Relaxed structures: P63/mmc Re(0001) on R-3m B6P(10-11)

12 cells of Re(0001) on 3 of B6P(10-11), with [11-20] along [1-10-1]; the film is strained by +3.0% and −5.0% in the plane and +0.7% along its normal. The learned potential PET-MAD placed the film on the substrate, for up to three pairs of terminations. DFT then relaxed up to 6 Å on each side of the interface, with the rest of the substrate held and the rest of the film rigid, and the same atoms of each slab alone.

The strained slab of P63/mmc Re(0001) alone (Re72), relaxed in r2SCAN+rVV10:
72
Lattice="5.2341 0 0 0.2464 14.7149 0 0 0 25.6" pbc="T T F"
Re 0.141 1.769 7.282
Re 2.759 1.769 7.282
Re 1.491 4.222 7.282
Re 4.108 4.222 7.282
Re 0.224 6.674 7.282
Re 2.84 6.674 7.282
Re 1.573 9.127 7.282
Re 4.19 9.127 7.282
Re 0.306 11.579 7.282
Re 2.923 11.579 7.282
Re 1.655 14.032 7.282
Re 4.272 14.032 7.282
Re 1.44 0.905 9.406
Re 4.057 0.905 9.406
Re 0.172 3.357 9.406
Re 2.789 3.357 9.406
Re 1.522 5.81 9.407
Re 4.139 5.81 9.406
Re 0.254 8.262 9.406
Re 2.871 8.262 9.407
Re 1.604 10.715 9.406
Re 4.221 10.715 9.406
Re 0.336 13.167 9.406
Re 2.953 13.167 9.406
Re 0.136 1.779 11.717
Re 2.754 1.779 11.717
Re 1.486 4.231 11.717
Re 4.103 4.231 11.717
Re 0.219 6.684 11.717
Re 2.836 6.684 11.717
Re 1.568 9.136 11.717
Re 4.185 9.136 11.717
Re 0.301 11.589 11.717
Re 2.918 11.589 11.717
Re 1.65 14.041 11.717
Re 4.267 14.041 11.717
Re 1.444 0.882 13.914
Re 4.061 0.882 13.914
Re 0.176 3.334 13.914
Re 2.793 3.334 13.914
Re 1.526 5.787 13.914
Re 4.143 5.787 13.914
Re 0.258 8.239 13.914
Re 2.875 8.239 13.914
Re 1.608 10.691 13.914
Re 4.225 10.691 13.914
Re 0.34 13.144 13.914
Re 2.957 13.144 13.914
Re 0.141 1.723 16.18
Re 2.758 1.723 16.18
Re 1.491 4.175 16.18
Re 4.108 4.175 16.18
Re 0.224 6.628 16.18
Re 2.841 6.628 16.18
Re 1.573 9.08 16.18
Re 4.19 9.08 16.18
Re 0.306 11.533 16.18
Re 2.923 11.533 16.18
Re 1.655 13.985 16.18
Re 4.272 13.985 16.18
Re 1.446 0.867 18.332
Re 4.063 0.867 18.332
Re 0.179 3.32 18.332
Re 2.796 3.32 18.332
Re 1.528 5.772 18.332
Re 4.145 5.772 18.332
Re 0.261 8.225 18.332
Re 2.878 8.225 18.332
Re 1.61 10.677 18.332
Re 4.228 10.677 18.332
Re 0.343 13.13 18.332
Re 2.96 13.13 18.332
